Relaxed crystal structures

BaNi4O8 (R-3m), relaxed in r2SCAN+U:
{"group": "R-3m", "cell": {"a": 5.674, "c": 19.099}, "sites": [["Ba", "3a", 0, 0, 0], ["Ni", "3b", 0, 0, 0.5], ["Ni", "9d", 0.5, 0, 0.5], ["O", "6c", 0, 0, 0.2168], ["O", "18h", 0.1565, 0.8435, 0.1151]]}

Ni6MnO8 (Fm-3m), relaxed in r2SCAN+U:
{"group": "Fm-3m", "cell": {"a": 8.333}, "sites": [["Ni", "24d", 0, 0.25, 0.25], ["Mn", "4a", 0, 0, 0], ["O", "8c", 0.25, 0.25, 0.25], ["O", "24e", 0.2287, 0, 0]]}

NiSnO3 (R-3), relaxed in r2SCAN+U:
{"group": "R-3", "cell": {"a": 5.257, "c": 13.988}, "sites": [["Ni", "6c", 0, 0, 0.147], ["Sn", "6c", 0, 0, 0.3536], ["O", "18f", 0.0026, 0.3015, 0.251]]}
